Relaxed structures from a DFT study of these cases:
- tricarbonyl(trimethylenemethane)ruthenium adsorbed on a full inhibitor layer of butanethiol (bound by BuSH → C4H9S* + ½ H2; 6.1 per nm²) on bare Co(0001)
- the reaction Ru(tmm)(CO)3 → C7H5O3Ru* + H* (by C-H scission; Ru(tmm)(CO)3 = tricarbonyl(trimethylenemethane)ruthenium) at a full inhibitor layer of butanethiol (bound by BuSH → C4H9S* + ½ H2; 6.1 per nm²) on bare Co(0001)
- the reaction Ru(tmm)(CO)3 → Ru(tmm)(CO)2* + CO* (Ru(tmm)(CO)3 = tricarbonyl(trimethylenemethane)ruthenium) at a full inhibitor layer of butanethiol (bound by BuSH → C4H9S* + ½ H2; 6.1 per nm²) on bare Co(0001)
- the reaction [C4H9S]* + Ru(tmm)(CO)3 → [C4H9S]Ru(tmm)(CO)2* + CO (Ru(tmm)(CO)3 = tricarbonyl(trimethylenemethane)ruthenium) at a full inhibitor layer of butanethiol (bound by BuSH → C4H9S* + ½ H2; 6.1 per nm²) on bare Co(0001)
- tricarbonyl(trimethylenemethane)ruthenium adsorbed on a full inhibitor layer of butanethiol (bound by BuSH → C4H9S* + ½ H2; 6.1 per nm²), less one molecule per cell, on bare Co(0001)
- the reaction Ru(tmm)(CO)3 → C7H5O3Ru* + H* (by C-H scission; Ru(tmm)(CO)3 = tricarbonyl(trimethylenemethane)ruthenium) at a full inhibitor layer of butanethiol (bound by BuSH → C4H9S* + ½ H2; 6.1 per nm²), less one molecule per cell, on bare Co(0001)
- the reaction Ru(tmm)(CO)3 → Ru(tmm)(CO)2* + CO* (Ru(tmm)(CO)3 = tricarbonyl(trimethylenemethane)ruthenium) at a full inhibitor layer of butanethiol (bound by BuSH → C4H9S* + ½ H2; 6.1 per nm²), less one molecule per cell, on bare Co(0001)
- the reaction [C4H9S]* + Ru(tmm)(CO)3 → [C4H9S]Ru(tmm)(CO)2* + CO (Ru(tmm)(CO)3 = tricarbonyl(trimethylenemethane)ruthenium) at a full inhibitor layer of butanethiol (bound by BuSH → C4H9S* + ½ H2; 6.1 per nm²), less one molecule per cell, on bare Co(0001)

They can include metastable forms and reference structures, such as a clean host or a free molecule. Learned potentials proposed many of the starting structures, and made any amorphous part.

A slab (C39Co112H78O3RuS8, net moment 200.6 μB), relaxed in r2SCAN+rVV10 with the first 56 atoms held:
241
Lattice="13.0347 0 0 -6.5174 11.2884 0 0 0 30" pbc="T T F"
Co 3.724 0.537 6
Co 10.242 0.537 6
Co -0.466 1.344 6
Co 6.052 1.344 6
Co 1.862 2.15 6
Co 8.38 2.15 6
Co 4.19 2.957 6
Co 10.707 2.957 6
Co 0 3.763 6
Co 6.517 3.763 6
Co 2.328 4.569 6
Co 8.845 4.569 6
Co -1.862 5.375 6
Co 4.655 5.375 6
Co 0.465 6.182 6
Co 6.983 6.182 6
Co -3.724 6.988 6
Co 2.793 6.988 6
Co -1.397 7.794 6
Co 5.121 7.794 6
Co 0.931 8.601 6
Co 7.448 8.601 6
Co -3.259 9.407 6
Co 3.259 9.407 6
Co -0.931 10.213 6
Co 5.586 10.213 6
Co -5.121 11.02 6
Co 1.397 11.02 6
Co 5.121 0.269 8.001
Co 11.638 0.269 8.001
Co 0.931 1.075 8.001
Co 7.448 1.075 8.001
Co 3.259 1.881 8.001
Co 9.776 1.881 8.001
Co -0.931 2.688 8.001
Co 5.586 2.688 8.001
Co 1.397 3.494 8.001
Co 7.914 3.494 8.001
Co 3.724 4.3 8.001
Co 10.242 4.3 8.001
Co -0.465 5.107 8.001
Co 6.052 5.107 8.001
Co 1.862 5.913 8.001
Co 8.38 5.913 8.001
Co -2.328 6.719 8.001
Co 4.19 6.719 8.001
Co 0 7.526 8.001
Co 6.517 7.526 8.001
Co -4.19 8.332 8.001
Co 2.328 8.332 8.001
Co -1.862 9.138 8.001
Co 4.655 9.138 8.001
Co 0.466 9.945 8.001
Co 6.983 9.945 8.001
Co -3.724 10.751 8.001
Co 2.793 10.751 8.001
Co 10.258 0.544 10.044
Co 10.722 2.963 10.036
Co 0.935 8.597 10.042
Co 3.27 9.405 10.045
Co 1.407 11.034 10.035
Co 3.727 0.55 10.086
Co -0.455 1.352 10.087
Co 6.071 1.351 10.074
Co 1.873 2.156 10.062
Co 8.386 2.158 10.086
Co 4.196 2.956 10.061
Co -0.005 3.779 10.059
Co 6.52 3.774 10.054
Co 2.32 4.579 10.053
Co 8.839 4.585 10.051
Co -1.857 5.396 10.062
Co 4.674 5.387 10.056
Co 0.47 6.199 10.089
Co 6.994 6.182 10.071
Co -3.719 7.006 10.06
Co 2.805 6.977 10.071
Co -1.396 7.811 10.096
Co 5.122 7.8 10.063
Co 7.453 8.607 10.068
Co -3.248 9.402 10.085
Co -0.937 10.231 10.075
Co 5.599 10.203 10.068
Co -5.114 11.026 10.07
Co 3.725 4.308 11.929
Co 10.231 4.303 11.932
Co 0.498 9.95 11.942
Co 2.79 10.741 11.936
Co 5.163 0.294 12.026
Co 11.632 0.272 12.004
Co 7.469 1.033 12.041
Co 0.989 1.085 12.022
Co 3.272 1.903 12.049
Co 9.868 1.878 11.997
Co -0.932 2.71 12.033
Co 5.588 2.694 12.018
Co 1.382 3.491 12.005
Co 7.91 3.513 12.004
Co -0.458 5.116 12.019
Co 6.035 5.094 12.037
Co 1.865 5.883 12.049
Co 8.413 5.946 12.038
Co -2.355 6.712 12.025
Co 4.202 6.729 12.028
Co 6.505 7.524 11.975
Co -4.23 8.347 12.033
Co 2.312 8.337 11.967
Co 4.609 9.127 12.02
Co 7.004 9.984 12.029
Co -3.719 10.762 12.011
Co 0.007 7.589 12.05
Co -1.81 9.217 12.09
S 8.481 2.158 13.67
S -0.942 6.491 13.701
S 0.38 2.385 13.803
S -3.281 9.237 13.847
S 5.536 10.027 13.813
S 4.575 1.776 13.851
S 7.191 5.652 13.877
S 3.073 6.29 13.899
H 11.285 0.923 14.645
H 4.382 3.983 14.844
H 5.683 7.31 14.815
H 7.364 7.889 14.803
H 1.609 8.018 14.791
H 3.31 8.53 14.759
H 2.776 0.126 14.854
H 0.612 4.516 14.892
H 2.093 3.565 15.042
C 6.719 7.035 15.021
C 2.635 7.706 15.007
H 3.66 10.877 15.03
C 4.709 11.186 15.018
C 1.006 3.525 15.129
H -5.044 10.235 15.112
C -3.961 10.383 15.138
C 4.884 3.064 15.16
H 5.957 3.261 15.156
H -3.158 5.618 15.445
C 8.535 2.34 15.501
C -1.305 6.698 15.493
H -1.755 7.69 15.583
H 8.073 3.311 15.703
H 6.826 1.064 15.771
H 9.591 2.398 15.773
H -1.76 4.624 15.806
H 8.355 0.266 16.036
C -2.217 5.6 16.008
H -0.337 6.701 16.003
C 7.819 1.205 16.212
H 12.904 0.156 16.31
C 6.901 6.535 16.441
C 2.808 7.265 16.448
C 5.377 11.027 16.369
H 3.322 2.369 16.456
C 4.396 2.579 16.51
H -0.534 2.874 16.472
C 0.55 3.036 16.49
C -3.365 10.028 16.489
H -2.286 10.229 16.479
H 6.258 5.663 16.596
H 7.932 6.187 16.567
H 3.801 6.813 16.571
H 5.498 9.96 16.585
H 0.999 2.059 16.703
H 2.084 6.477 16.683
H -3.476 8.95 16.667
H 4.878 1.625 16.759
H 1.672 8.893 17.25
H 3.397 9.188 17.18
H 11.077 1.475 17.354
H 4.11 4.513 17.413
H 0.431 4.982 17.391
H 5.579 7.96 17.367
C 2.647 8.426 17.417
H 7.263 8.445 17.364
H 10.095 0.035 17.507
C 11.129 0.392 17.513
H 2.579 0.58 17.45
C -2.482 5.744 17.508
C 6.599 7.584 17.504
C 4.658 3.587 17.625
H 5.717 3.864 17.623
C 0.901 4.016 17.604
H 1.98 4.199 17.599
H 8.796 4.464 17.615
H -5.105 10.574 17.621
C -4.033 10.793 17.628
C 7.697 1.468 17.712
H -3.021 6.683 17.691
H 7.077 2.356 17.868
H 10.316 3.633 17.922
H -1.526 5.84 18.033
H -0.363 11.263 18.02
H 8.68 1.713 18.127
C 9.776 4.569 18.086
O -0.572 8.39 18.329
H 1.257 10.71 18.422
C 7.105 0.284 18.463
C 11.759 0.095 18.867
H -0.247 0.46 18.911
C 6.755 7.029 18.913
C 2.785 8.004 18.872
H 3.227 2.741 19.02
C 4.277 3.042 18.995
H -0.617 3.386 19.024
C 0.467 3.525 18.978
C -3.453 10.444 18.989
H -2.391 10.698 19.039
H 6.055 6.207 19.089
H 7.762 6.633 19.065
H 2.042 7.245 19.133
H 3.772 7.574 19.065
H 5.264 10.305 19.053
H 4.874 2.161 19.241
H 0.927 2.562 19.213
H 9.614 4.674 19.162
H -3.545 9.373 19.19
H 6.926 0.521 19.515
C -0.666 8.29 19.466
H 2.654 8.849 19.552
H 11.204 0.564 19.683
H 6.575 7.791 19.675
H 4.429 3.783 19.783
H 0.752 4.229 19.762
H -3.959 10.982 19.795
H -3.312 6.995 20.265
H -1.431 5.433 20.439
C -3.045 7.396 21.235
C -1.192 5.867 21.402
Ru -0.92 8.095 21.35
H -3.76 8.077 21.682
C -1.274 9.944 21.688
C 0.917 8.115 21.885
O -1.508 11.042 21.909
H -0.441 5.346 21.985
C -2.194 6.622 22.085
O 2.003 8.087 22.243
C -1.753 7.287 23.27
H -2.431 7.966 23.771
H -1.016 6.801 23.898

A slab (C32Co112H72S8, net moment 201 μB), relaxed in r2SCAN+rVV10 with the first 56 atoms held:
224
Lattice="13.0347 0 0 -6.5174 11.2884 0 0 0 27.5" pbc="T T F"
Co 3.724 0.537 6
Co 10.242 0.537 6
Co -0.466 1.344 6
Co 6.052 1.344 6
Co 1.862 2.15 6
Co 8.38 2.15 6
Co 4.19 2.957 6
Co 10.707 2.957 6
Co 0 3.763 6
Co 6.517 3.763 6
Co 2.328 4.569 6
Co 8.845 4.569 6
Co -1.862 5.375 6
Co 4.655 5.375 6
Co 0.465 6.182 6
Co 6.983 6.182 6
Co -3.724 6.988 6
Co 2.793 6.988 6
Co -1.397 7.794 6
Co 5.121 7.794 6
Co 0.931 8.601 6
Co 7.448 8.601 6
Co -3.259 9.407 6
Co 3.259 9.407 6
Co -0.931 10.213 6
Co 5.586 10.213 6
Co -5.121 11.02 6
Co 1.397 11.02 6
Co 5.121 0.269 8.001
Co 11.638 0.269 8.001
Co 0.931 1.075 8.001
Co 7.448 1.075 8.001
Co 3.259 1.881 8.001
Co 9.776 1.881 8.001
Co -0.931 2.688 8.001
Co 5.586 2.688 8.001
Co 1.397 3.494 8.001
Co 7.914 3.494 8.001
Co 3.724 4.3 8.001
Co 10.242 4.3 8.001
Co -0.465 5.107 8.001
Co 6.052 5.107 8.001
Co 1.862 5.913 8.001
Co 8.38 5.913 8.001
Co -2.328 6.719 8.001
Co 4.19 6.719 8.001
Co 0 7.526 8.001
Co 6.517 7.526 8.001
Co -4.19 8.332 8.001
Co 2.328 8.332 8.001
Co -1.862 9.138 8.001
Co 4.655 9.138 8.001
Co 0.466 9.945 8.001
Co 6.983 9.945 8.001
Co -3.724 10.751 8.001
Co 2.793 10.751 8.001
Co 3.723 0.545 10.049
Co 6.063 1.359 10.03
Co 6.536 3.771 10.041
Co -1.4 7.8 10.049
Co 5.128 7.799 10.042
Co 0.938 8.604 10.045
Co -0.926 10.229 10.036
Co 1.419 11.029 10.043
Co 10.234 0.546 10.057
Co -0.461 1.355 10.085
Co 1.862 2.15 10.055
Co 8.398 2.175 10.081
Co 4.187 2.981 10.109
Co 10.724 2.951 10.051
Co -0.008 3.786 10.062
Co 2.352 4.564 10.107
Co 8.839 4.591 10.054
Co -1.861 5.389 10.084
Co 4.655 5.36 10.102
Co 0.479 6.184 10.055
Co 6.982 6.195 10.077
Co -3.722 7.003 10.055
Co 2.801 6.998 10.058
Co 7.451 8.609 10.102
Co -3.268 9.411 10.056
Co 3.276 9.42 10.085
Co 5.602 10.209 10.061
Co -5.124 11.038 10.07
Co 11.605 0.27 11.944
Co 7.456 1.045 11.941
Co 10.228 4.293 11.942
Co -1.847 9.178 11.936
Co 0.462 9.954 11.942
Co 5.129 0.274 11.965
Co 3.249 1.832 11.989
Co 9.799 1.892 12.044
Co -0.923 2.723 12.042
Co 5.651 2.663 11.984
Co 1.371 3.474 11.971
Co -0.457 5.144 12.042
Co 6.073 5.06 11.987
Co 1.828 5.919 11.985
Co 8.42 5.949 12.021
Co 4.196 6.747 11.979
Co -2.334 6.759 12.042
Co -0.029 7.537 11.977
Co 6.491 7.534 12.04
Co 2.29 8.336 11.975
Co -4.153 8.351 12.047
Co 4.694 9.147 12.049
Co 6.972 9.986 12.042
Co -3.726 10.741 11.993
Co 0.94 1.1 12.057
Co 7.943 3.496 12.051
Co 2.786 10.752 12.058
Co 3.738 4.324 12.301
S 4.388 2.643 13.755
S 3.181 5.988 13.759
S 7.079 6.217 13.779
S -4.65 9.7 13.801
S 0.157 2.153 13.91
S 8.875 2.667 13.934
S -1.099 6.412 13.854
S 3.549 9.717 13.896
H -2.138 3.915 14.43
H -0.616 8.704 14.504
H 2.004 3.561 14.688
H 5.362 11.106 14.716
H 0.761 7.643 14.827
H 2.771 0.391 14.865
C 9.924 3.826 14.919
H 9.44 4.805 14.894
C -0.324 7.732 14.914
H -2.627 10.309 14.947
H 0.418 4.278 15.015
H 10.283 0.469 15.138
H 6.747 1.401 15.143
C 0.996 3.35 15.053
C -3.667 10.613 15.093
C 4.374 10.85 15.107
H 4.759 7.036 15.196
H 5.843 3.683 15.312
H 8.688 7.161 15.28
C 5.175 2.822 15.415
C 3.956 6.325 15.397
C 7.627 6.929 15.405
H 7.084 7.871 15.514
H 4.394 5.371 15.695
H 5.297 0.719 15.875
C 5.947 1.599 15.863
H 4.367 3.067 16.113
H 2.681 7.855 16.172
H 10.65 2.359 16.294
C 10.099 3.305 16.333
C -0.803 7.57 16.343
H 1.623 1.833 16.435
H 2.08 6.226 16.443
C 2.986 6.839 16.438
H -1.9 7.533 16.356
H 5.124 9.294 16.376
C 1.035 2.758 16.452
H 7.944 5.073 16.452
C 4.476 10.177 16.462
C -4.176 10.288 16.484
H 6.321 5.716 16.611
C 7.377 6.001 16.576
H -5.231 10.578 16.556
H -1.23 4.534 16.746
H -0.456 6.614 16.75
H -4.14 9.206 16.652
H 0.024 2.472 16.762
H 9.122 3.077 16.773
H -0.661 9.658 16.772
H 3.488 9.812 16.767
H 8.389 0.774 16.86
H 2.575 4.124 17.068
H 12.478 0.257 17.217
C 6.549 1.84 17.248
C -2.187 4.293 17.219
C -0.321 8.717 17.218
H 0.772 8.755 17.193
H 3.214 0.773 17.344
H 6.998 2.84 17.262
H -2.741 5.237 17.261
C 1.63 3.734 17.462
C 5.015 11.102 17.549
C 7.607 0.809 17.624
H 0.965 4.602 17.551
H -2.34 10.621 17.555
C -3.368 10.991 17.572
H 10.835 0.647 17.684
H 0.66 11.098 17.7
C 3.628 6.818 17.824
H 4.528 7.443 17.818
C 7.753 6.661 17.901
H 8.811 6.951 17.88
H 5.749 1.857 18.001
H 3.968 5.798 18.042
H 7.186 7.594 18.012
H 8.078 1.045 18.581
H -1.394 2.824 18.603
C -1.956 3.761 18.626
H -1.903 8.559 18.69
C -0.812 8.604 18.653
H 2.639 2.354 18.796
C 1.869 3.127 18.838
H 2.356 8.311 18.757
H 5.942 9.571 18.776
C 2.684 7.282 18.924
C 5.212 10.38 18.875
H 8.052 4.816 18.994
H 1.79 6.653 18.957
C -3.97 10.789 18.955
H -4.961 11.242 19.018
H 10.131 3.558 19.131
H 6.427 5.488 19.15
C 7.488 5.747 19.089
H -0.43 7.696 19.126
H 0.96 2.667 19.233
H -1.395 4.47 19.24
H -4.08 9.724 19.18
H 4.274 9.937 19.221
H -0.493 9.455 19.259
H 2.196 3.885 19.553
H 5.57 11.054 19.655
H -3.348 11.233 19.736
H 3.16 7.239 19.905
H 7.773 6.216 20.033

A slab (C39Co112H78O3RuS8, net moment 200.8 μB), relaxed in r2SCAN+rVV10 with the first 56 atoms held:
241
Lattice="13.0347 0 0 -6.5174 11.2884 0 0 0 30" pbc="T T F"
Co 3.724 0.537 6
Co 10.242 0.537 6
Co -0.466 1.344 6
Co 6.052 1.344 6
Co 1.862 2.15 6
Co 8.38 2.15 6
Co 4.19 2.957 6
Co 10.707 2.957 6
Co 0 3.763 6
Co 6.517 3.763 6
Co 2.328 4.569 6
Co 8.845 4.569 6
Co -1.862 5.375 6
Co 4.655 5.375 6
Co 0.465 6.182 6
Co 6.983 6.182 6
Co -3.724 6.988 6
Co 2.793 6.988 6
Co -1.397 7.794 6
Co 5.121 7.794 6
Co 0.931 8.601 6
Co 7.448 8.601 6
Co -3.259 9.407 6
Co 3.259 9.407 6
Co -0.931 10.213 6
Co 5.586 10.213 6
Co -5.121 11.02 6
Co 1.397 11.02 6
Co 5.121 0.269 8.001
Co 11.638 0.269 8.001
Co 0.931 1.075 8.001
Co 7.448 1.075 8.001
Co 3.259 1.881 8.001
Co 9.776 1.881 8.001
Co -0.931 2.688 8.001
Co 5.586 2.688 8.001
Co 1.397 3.494 8.001
Co 7.914 3.494 8.001
Co 3.724 4.3 8.001
Co 10.242 4.3 8.001
Co -0.465 5.107 8.001
Co 6.052 5.107 8.001
Co 1.862 5.913 8.001
Co 8.38 5.913 8.001
Co -2.328 6.719 8.001
Co 4.19 6.719 8.001
Co 0 7.526 8.001
Co 6.517 7.526 8.001
Co -4.19 8.332 8.001
Co 2.328 8.332 8.001
Co -1.862 9.138 8.001
Co 4.655 9.138 8.001
Co 0.466 9.945 8.001
Co 6.983 9.945 8.001
Co -3.724 10.751 8.001
Co 2.793 10.751 8.001
Co 3.74 0.527 10.038
Co 10.228 0.517 10.026
Co 1.873 2.148 10.044
Co 8.395 2.195 10.023
Co 10.74 2.962 10.047
Co 8.845 4.595 10.023
Co -1.847 5.41 10.039
Co 5.131 7.784 10.011
Co 0.945 8.592 10.04
Co 1.401 11.03 10.028
Co -0.475 1.38 10.077
Co 6.027 1.364 10.062
Co 4.216 2.975 10.099
Co -0.009 3.764 10.095
Co 6.545 3.75 10.079
Co 2.357 4.557 10.09
Co 4.663 5.35 10.069
Co 0.483 6.174 10.051
Co 6.984 6.196 10.051
Co -3.716 7.017 10.053
Co 2.799 6.998 10.053
Co -1.391 7.819 10.065
Co 7.438 8.623 10.125
Co -3.257 9.407 10.072
Co 3.254 9.416 10.071
Co -0.929 10.224 10.07
Co 5.615 10.215 10.059
Co -5.145 11.024 10.093
Co 11.608 0.293 11.948
Co 7.486 1.133 11.904
Co 3.281 1.838 11.939
Co 9.81 1.826 11.915
Co 10.229 4.369 11.911
Co 4.684 9.053 11.929
Co 0.92 1.099 11.996
Co 1.386 3.469 11.997
Co -0.443 5.124 12.016
Co 6.077 5.071 11.955
Co 1.847 5.902 11.995
Co 8.426 5.947 11.979
Co 4.203 6.701 11.951
Co -2.334 6.755 12.017
Co -0.016 7.507 11.985
Co 6.517 7.501 12.036
Co -4.189 8.349 12.046
Co 2.34 8.316 12.002
Co -1.85 9.152 12.013
Co 0.508 9.924 11.966
Co -3.724 10.772 11.968
Co 5.174 0.236 12.068
Co 7.994 3.496 12.139
Co 2.796 10.747 12.107
Co 5.666 2.688 12.194
Co 3.734 4.312 12.238
Co -0.992 2.744 12.273
Co 6.946 9.985 12.271
C 7.075 2.339 13.392
S 10.11 3.178 13.724
C 1.662 9.614 13.654
S 5.137 10.345 13.747
C -0.939 10.4 13.669
S 0.586 2.48 13.844
S 4.196 2.751 13.828
S 3.222 5.965 13.768
S 7.16 6.179 13.778
S -0.923 6.464 13.765
S -4.453 9.832 13.814
O 2.217 8.645 14.142
O -1.583 9.483 14.148
Ru 0.807 11.241 14.094
O 7.189 2.141 14.603
H 4.255 7.824 14.893
H -2.869 11.196 15.007
H 2.127 3.683 15.205
H 0.546 4.462 15.184
C 4.038 6.807 15.215
H 8.848 7.125 15.194
H -0.172 8.204 15.244
H 0.145 0.101 15.252
H 1.995 0.399 15.333
C 1.057 3.504 15.31
H 5.761 3.753 15.321
H 10.003 4.934 15.317
H 4.98 6.267 15.315
C -0.22 7.122 15.35
C -3.856 10.825 15.27
C 4.713 3.479 15.448
C 10.462 3.945 15.367
H -1.493 4.074 15.393
H 0.796 6.73 15.389
C 7.786 6.923 15.35
H 7.271 7.881 15.438
H 3.203 10.641 15.367
C 5.637 11.055 15.378
H 11.521 0.65 15.484
H 9.043 1.011 15.576
H 4.12 4.381 15.57
C 2.322 11.232 15.578
C 0.111 11.066 16.157
H 4.78 1.521 16.313
H 6.364 0.812 16.351
H 8.87 2.969 16.428
H -2.098 6.963 16.391
H -3.174 9.132 16.384
H 6.149 9.257 16.441
H -0.697 10.378 16.407
H 10.401 2.125 16.5
C 9.95 3.122 16.529
H 8.077 5.101 16.468
H 2.605 5.834 16.507
C 3.196 6.758 16.479
H 2.485 7.59 16.469
C -3.841 9.989 16.533
C 4.514 2.532 16.613
C 0.729 2.823 16.624
H 6.469 5.767 16.595
C 7.526 6.042 16.556
C -1.043 6.714 16.556
H 4.463 9.706 16.576
C 5.476 10.113 16.553
H 1.248 1.86 16.672
H -0.34 2.589 16.677
H -1.001 5.63 16.688
H -4.838 9.581 16.719
C 1.455 10.744 16.664
H 3.457 2.491 16.89
H 6.404 3.035 17.49
H -2.359 11.122 17.595
H 4.734 5.963 17.738
C 4.057 6.822 17.737
H 4.697 7.708 17.701
C 1.803 10.013 17.73
H 2.527 0.405 17.843
C 5.357 2.968 17.81
C 1.132 3.664 17.833
H 2.197 3.913 17.763
H 0.603 4.623 17.804
C 7.903 6.769 17.845
H 8.976 6.988 17.835
C -0.542 7.397 17.825
H -0.76 8.468 17.758
C -3.385 10.784 17.751
H -6.248 11.251 17.827
H 11.621 0.433 17.922
C 10.256 3.748 17.885
H 9.839 4.759 17.93
H 0.549 7.322 17.865
H 7.405 7.744 17.852
H 2.842 9.789 17.937
C 5.768 10.851 17.861
H -1.696 3.87 17.994
H 5.065 3.983 18.103
H 1.062 9.64 18.427
H 5.643 1.051 18.785
H 8.637 2.755 18.935
H 10.169 1.904 19.026
C 5.248 2.043 19.015
C 9.717 2.899 19.028
C 3.243 6.822 19.024
H -2.853 9.081 18.98
C -3.466 9.983 19.042
H 7.964 5.007 19.121
H 2.614 5.929 19.089
C 7.53 6.009 19.111
H -2.227 6.841 19.089
C -1.135 6.818 19.103
H 2.586 7.692 19.074
H 6.229 9.106 19.077
C 5.596 9.997 19.11
H 1.436 2.024 19.219
C 0.862 2.953 19.152
H -0.836 5.776 19.241
H 6.447 5.897 19.194
H 4.564 9.661 19.226
H 4.207 1.928 19.331
H -0.194 2.691 19.253
H -4.493 9.671 19.251
H 5.813 2.437 19.862
H 3.89 6.839 19.903
H -3.112 10.566 19.895
H 9.915 3.358 19.999
H 1.137 3.576 20.006
H 7.879 6.533 20.003
H -0.803 7.377 19.981
H 5.864 10.559 20.007
